Relaxed point defects in LaNaTiO4 (P4/nmm)

Each is one defect in a periodic cell, named by the atoms that it adds and removes. Nearby atoms may have rearranged, and its site needn't be the most stable one. Unless it was free, the lattice is the bulk crystal's, which may come from another functional.

Ti in place of one Na atom (La16Na15O64Ti17, charge +3), loosely relaxed in r2SCAN:
112
Lattice="7.5125 7.5125 0 -7.5125 7.5125 0 0 0 13.1201" pbc="T T T"
O -2.817 4.699 0.925
O 0.939 4.688 0.926
O -2.823 8.452 0.922
O 0.941 8.451 0.87
O 4.698 8.453 0.927
O -2.818 12.202 0.924
O 0.935 12.216 0.928
O 0.935 0.936 1.11
La -0.946 6.563 1.443
La 2.83 6.561 1.441
La -0.949 10.338 1.445
La 2.831 10.343 1.44
La -0.986 2.858 1.454
La 2.857 2.858 1.456
La -4.66 6.525 1.453
La 6.527 6.532 1.455
O 0.939 6.569 3.127
O -0.945 8.45 3.124
O 2.82 8.451 3.122
O 0.939 10.332 3.123
O -0.933 0.938 3.202
O -2.818 2.823 3.18
O 0.938 2.811 3.203
O -4.69 4.694 3.18
O -0.946 4.694 3.178
O 2.823 4.694 3.179
O -6.575 6.578 3.206
O -2.82 6.566 3.177
O 4.695 6.566 3.179
O -4.702 8.449 3.194
O -2.819 10.335 3.179
O -0.946 12.207 3.177
Ti 0.94 0.939 3.498
Ti -2.805 8.451 3.649
Ti 0.937 8.451 3.603
Ti 4.68 8.451 3.648
Ti 0.938 12.19 3.65
Ti -2.818 4.694 3.689
Ti 0.938 4.71 3.65
Ti 4.695 4.695 3.689
O 0.939 8.453 5.341
O 0.939 4.701 5.399
O -2.815 8.45 5.397
O 4.686 8.45 5.396
O 0.937 12.196 5.398
Na -0.991 2.865 5.454
Na 2.864 2.881 5.457
O -2.82 4.695 5.451
O 4.695 4.696 5.451
Na -4.65 6.514 5.455
Na 6.531 6.532 5.451
Na -0.91 6.61 5.451
Na 2.789 6.605 5.451
O -6.57 8.452 5.522
Na -0.913 10.299 5.452
Na 2.785 10.303 5.454
Ti -6.57 8.451 7.332
Na 0.939 8.458 7.594
Na 0.954 4.852 7.664
O -0.862 6.655 7.709
O 2.743 6.654 7.71
Na -2.668 8.465 7.663
Na 4.555 8.457 7.661
O -0.864 10.255 7.71
O 2.746 10.257 7.71
Na 0.938 12.071 7.663
O -0.438 2.316 7.778
O 2.32 2.32 7.779
Na -2.822 4.691 7.786
Na 4.692 4.701 7.786
O -5.196 7.072 7.78
O -0.437 14.584 7.778
Ti -0.93 6.584 9.447
Ti 2.809 6.586 9.448
Ti -0.929 10.322 9.449
Ti 2.808 10.321 9.449
Ti -0.864 2.744 9.534
Ti 2.743 2.745 9.536
Ti -4.769 6.649 9.538
Ti 6.649 6.649 9.535
O -2.766 2.79 9.748
O -0.911 4.646 9.741
O 2.789 4.646 9.742
O -4.723 4.747 9.745
O 4.747 6.602 9.749
O -2.868 10.305 9.749
O -0.911 12.26 9.744
O -2.868 6.601 9.751
O 0.939 6.573 9.982
O -0.941 8.453 9.981
O 2.82 8.453 9.981
O 0.939 10.333 9.983
O -0.91 0.94 10.188
O 0.939 2.79 10.192
O -6.573 6.601 10.192
O -4.724 8.453 10.19
La 0.941 8.452 11.627
La -2.815 4.689 11.659
La 0.933 4.733 11.685
La 4.697 4.703 11.656
La -2.785 8.454 11.68
La 4.663 8.453 11.689
La 0.937 12.175 11.688
La 0.939 0.937 11.825
O -1.007 6.511 12.122
O 2.881 6.507 12.12
O -1.006 10.395 12.123
O 2.88 10.397 12.121
O -1.013 2.892 12.171
O 2.895 2.9 12.168
O -4.615 6.493 12.167
O 6.497 6.498 12.17

Ti in place of one Na atom (La16Na15O64Ti17, charge +2, atomic moments summing to 0.9 μB), loosely relaxed in r2SCAN:
112
Lattice="7.5125 7.5125 0 -7.5125 7.5125 0 0 0 13.1201" pbc="T T T"
O -2.818 4.698 0.929
O 0.942 4.7 0.929
O 0.937 8.45 0.883
O -2.809 8.454 0.928
O 4.694 8.453 0.93
O -2.819 12.205 0.927
O 0.941 12.207 0.931
O 0.936 0.938 1.075
La -0.945 6.565 1.44
La 2.827 6.566 1.436
La -0.944 10.342 1.438
La 2.828 10.338 1.434
La -0.981 2.855 1.451
La 2.855 2.855 1.453
La -4.661 6.536 1.451
La 6.535 6.536 1.451
O 0.939 6.571 3.133
O -0.942 8.452 3.13
O 2.82 8.453 3.125
O 0.941 10.333 3.128
O -0.933 0.94 3.184
O -2.819 2.824 3.179
O 0.938 2.813 3.182
O -4.69 4.694 3.177
O -0.945 4.696 3.177
O 2.823 4.697 3.179
O -6.573 6.58 3.188
O -2.817 6.568 3.177
O 4.695 6.568 3.175
O -4.7 8.452 3.176
O -2.816 10.337 3.179
O -0.945 12.208 3.176
Ti 0.941 0.941 3.522
Ti 0.938 4.708 3.643
Ti -2.806 8.452 3.643
Ti 0.939 8.452 3.605
Ti 4.681 8.451 3.64
Ti 0.938 12.195 3.641
Ti -2.818 4.696 3.681
Ti 4.696 4.697 3.679
O 0.942 8.456 5.345
O -2.819 4.694 5.442
O 0.938 4.697 5.391
O 4.697 4.699 5.442
O 4.688 8.45 5.389
O -2.817 8.451 5.391
O 0.937 12.202 5.39
O 0.941 0.94 5.46
Na -0.99 2.842 5.457
Na 2.862 2.885 5.47
Na -4.671 6.521 5.458
Na 6.533 6.543 5.453
Na -0.916 6.603 5.453
Na 2.784 6.594 5.453
Na -0.92 10.298 5.454
Na 2.79 10.307 5.455
Ti 0.939 0.939 7.313
Na 0.941 8.457 7.601
Na 0.935 4.806 7.666
O -0.874 6.641 7.71
O 2.753 6.643 7.711
Na -2.707 8.449 7.663
Na 4.584 8.45 7.664
O -0.872 10.265 7.71
O 2.756 10.267 7.712
Na 0.935 12.1 7.664
O -0.513 2.388 7.766
O 2.388 2.388 7.767
Na -2.829 4.684 7.78
Na 4.694 4.707 7.782
O -5.123 6.999 7.766
O 7.002 7 7.765
Ti -0.866 2.744 9.508
Ti 2.745 2.746 9.509
Ti -4.767 6.645 9.509
Ti -0.934 6.58 9.452
Ti 2.812 6.58 9.454
Ti 6.648 6.647 9.507
Ti -0.933 10.325 9.453
Ti 2.813 10.326 9.455
O -2.777 2.799 9.786
O -4.714 4.736 9.782
O -0.916 4.656 9.777
O 2.797 4.657 9.776
O -2.856 6.594 9.783
O 4.736 6.594 9.782
O -2.856 10.312 9.783
O -0.918 12.249 9.779
O 0.939 6.577 9.987
O -0.936 8.452 9.986
O 2.818 8.453 9.985
O 0.94 10.33 9.986
O -0.915 0.939 10.175
O 0.94 2.793 10.175
O -6.573 6.597 10.176
O -4.719 8.452 10.173
La -2.816 4.698 11.65
La 4.691 4.697 11.648
La 0.941 8.456 11.637
La 0.943 4.725 11.676
La -2.789 8.45 11.676
La 4.669 8.455 11.681
La 0.942 12.179 11.681
La 0.937 0.937 11.799
O -0.995 6.515 12.139
O 2.877 6.518 12.137
O -0.999 10.393 12.138
O 2.878 10.39 12.137
O -1.007 2.894 12.196
O -4.623 6.504 12.197
O -4.624 10.4 12.197
O -1.011 14.012 12.195

Ti in place of one La atom (La15Na16O64Ti17, charge +1), loosely relaxed in r2SCAN:
112
Lattice="7.5125 7.5125 0 -7.5125 7.5125 0 0 0 13.1201" pbc="T T T"
O 0.948 4.754 0.941
O -2.751 8.452 0.943
O 4.647 8.451 0.939
O 0.951 12.149 0.94
O -2.829 4.688 0.993
O 4.685 4.698 0.992
O 0.929 8.45 0.99
La -1.014 2.889 1.37
La -4.622 6.5 1.373
La -4.618 10.4 1.372
La -1.012 14.011 1.371
La -0.919 6.594 1.478
La 2.796 6.594 1.479
La -0.925 10.307 1.478
La 2.802 10.307 1.478
O -0.9 0.938 2.959
O 0.939 2.778 2.955
O -6.574 6.611 2.957
O -4.733 8.45 2.957
O -0.94 4.689 3.147
O -0.94 12.212 3.146
O -2.81 2.818 3.158
O -4.693 4.7 3.161
O 2.819 4.688 3.158
O -2.821 6.571 3.152
O 0.939 6.553 3.226
O 4.701 6.571 3.152
O -0.957 8.45 3.23
O 2.838 8.45 3.218
O -2.823 10.33 3.157
O 0.939 10.349 3.22
Ti 0.939 4.637 3.601
Ti -2.815 4.695 3.644
Ti -6.573 8.451 3.572
Ti -2.872 8.45 3.601
Ti 4.752 8.45 3.599
Ti -2.816 12.207 3.643
Ti 0.938 12.263 3.599
Ti 0.943 8.452 3.662
O 0.937 4.523 5.349
O -6.574 8.449 5.313
O 4.865 8.449 5.348
O -2.989 8.451 5.349
O 0.934 12.377 5.348
O -2.81 4.697 5.4
Na -0.925 6.576 5.411
Na 2.825 6.573 5.413
O 0.951 8.455 5.401
Na -0.932 10.33 5.412
Na 2.831 10.335 5.413
O -2.813 12.207 5.399
Na -0.927 2.799 5.564
Na -4.712 6.584 5.562
Na 6.592 6.592 5.565
Na -4.704 10.318 5.56
Na 0.936 0.937 7.594
Na 0.941 4.668 7.644
Na 0.936 8.445 7.624
Na -2.839 8.451 7.642
Na 4.723 8.451 7.646
Na 0.939 12.234 7.645
Na -2.828 4.688 7.699
O -0.915 6.602 7.697
O 2.793 6.59 7.7
O -0.914 10.298 7.699
O 2.793 10.31 7.701
Na -2.824 12.199 7.699
O -0.805 2.665 7.883
O 2.672 2.679 7.878
O -4.845 6.705 7.88
O 6.714 6.721 7.884
Ti -0.922 6.592 9.443
Ti 2.795 6.591 9.446
Ti -0.921 10.306 9.444
Ti 2.794 10.309 9.447
Ti -0.946 2.818 9.62
Ti 2.818 2.819 9.617
Ti -4.695 6.568 9.617
Ti 6.568 6.569 9.621
O -0.892 4.693 9.873
O 2.763 4.692 9.887
O -2.822 6.622 9.877
O 4.694 6.623 9.887
O -2.82 10.277 9.878
O 4.693 10.276 9.888
O -0.89 12.207 9.876
O 2.762 12.207 9.891
O 0.936 6.588 9.958
O -0.926 8.449 9.963
O 2.797 8.45 9.954
O 0.937 10.309 9.961
O -0.817 0.938 10.334
O 0.937 2.691 10.323
O -6.576 6.697 10.328
O -4.824 8.45 10.317
Ti 0.937 0.939 11.258
La -2.817 4.695 11.686
La 0.929 4.744 11.723
La 0.938 8.446 11.686
La -2.777 8.451 11.727
La 4.635 8.452 11.725
La -2.817 12.2 11.687
La 0.929 12.156 11.723
O -1.154 3.059 12.184
O -4.456 6.363 12.185
O -0.925 6.583 12.199
O 2.801 6.597 12.199
O -0.917 10.317 12.199
O 2.795 10.303 12.2
O -4.467 10.543 12.184
O -1.162 13.846 12.185
O 0.93 0.938 13.047

Ti in place of one La atom (La15Na16O64Ti17, charge +2, atomic moments summing to 0.9 μB), relaxed in r2SCAN:
112
Lattice="7.5125 7.5125 0 -7.5125 7.5125 0 0 0 13.1201" pbc="T T T"
O 0.942 4.748 0.939
O 4.646 8.449 0.938
O -2.763 8.452 0.939
O 0.943 12.154 0.939
O -2.822 4.692 0.977
O 4.69 4.695 0.977
O 0.935 8.449 0.988
La -1.017 2.889 1.411
La 2.891 2.894 1.408
La -4.621 6.492 1.412
La 6.496 6.496 1.407
La -0.915 6.598 1.477
La 2.794 6.589 1.48
La -0.918 10.304 1.479
La 2.799 10.311 1.476
O -0.901 0.937 2.961
O 0.938 2.778 2.96
O -6.574 6.611 2.96
O -4.733 8.45 2.96
O -0.942 4.689 3.148
O -0.943 12.212 3.148
O -2.811 2.82 3.155
O -4.691 4.701 3.158
O 2.821 4.687 3.156
O -2.822 6.569 3.151
O 0.938 6.553 3.226
O 4.701 6.568 3.152
O -0.958 8.45 3.228
O 2.837 8.451 3.218
O -2.824 10.332 3.152
O 0.939 10.348 3.221
Ti 0.94 4.645 3.606
Ti 4.745 8.45 3.603
Ti -6.573 8.45 3.581
Ti -2.866 8.451 3.607
Ti 0.938 12.256 3.604
Ti -2.816 4.695 3.657
Ti 0.941 8.451 3.666
Ti -2.817 12.206 3.656
O 4.857 8.45 5.349
O -6.573 8.45 5.318
O 0.935 12.371 5.349
O 0.938 4.53 5.35
O -2.812 4.694 5.407
Na -0.918 6.58 5.42
Na 2.814 6.593 5.422
O -2.983 8.452 5.351
O 0.947 8.454 5.404
Na -0.918 10.323 5.42
Na 2.826 10.318 5.423
O -2.813 12.208 5.406
Na -0.926 2.8 5.568
Na -4.712 6.586 5.567
Na -4.706 10.314 5.567
Na -0.921 14.101 5.57
Na 0.938 0.938 7.57
Na 0.943 4.681 7.626
Na 0.934 8.446 7.624
Na 4.718 8.45 7.63
Na -2.827 8.452 7.625
Na 0.939 12.224 7.626
Na -2.83 4.685 7.688
Na 4.687 4.685 7.686
O -0.918 6.6 7.698
O 2.796 6.592 7.7
O -0.917 10.299 7.699
O 2.796 10.311 7.701
O -0.803 2.667 7.875
O 2.672 2.677 7.874
O -4.844 6.708 7.874
O 6.717 6.722 7.877
Ti -0.921 6.592 9.44
Ti 2.796 6.591 9.442
Ti -0.92 10.307 9.441
Ti 2.794 10.308 9.443
Ti -0.948 2.822 9.607
Ti 2.822 2.823 9.608
Ti -4.692 6.565 9.606
Ti 6.565 6.566 9.609
O -0.896 4.692 9.884
O 2.769 4.692 9.891
O -2.821 6.619 9.888
O 4.695 6.621 9.892
O -2.82 10.281 9.889
O 4.695 10.28 9.895
O -0.893 12.208 9.882
O 2.768 12.208 9.894
O 0.937 6.588 9.956
O -0.924 8.449 9.96
O 2.797 8.45 9.953
O 0.937 10.311 9.957
O -0.824 0.939 10.336
O 0.937 2.697 10.326
O -6.575 6.692 10.33
O -4.816 8.45 10.327
Ti 0.937 0.939 11.217
La -2.819 4.697 11.684
La 0.937 4.77 11.722
La 0.935 8.45 11.681
La 4.615 8.446 11.722
La -2.747 8.452 11.72
La 0.934 12.129 11.723
La -2.817 12.205 11.681
O -1.177 3.073 12.18
O 3.06 3.059 12.181
O -4.449 6.332 12.18
O -0.924 6.586 12.198
O 2.797 6.596 12.198
O -0.923 10.314 12.198
O 2.796 10.302 12.197
O -1.178 13.831 12.18
O 0.935 0.938 13.015
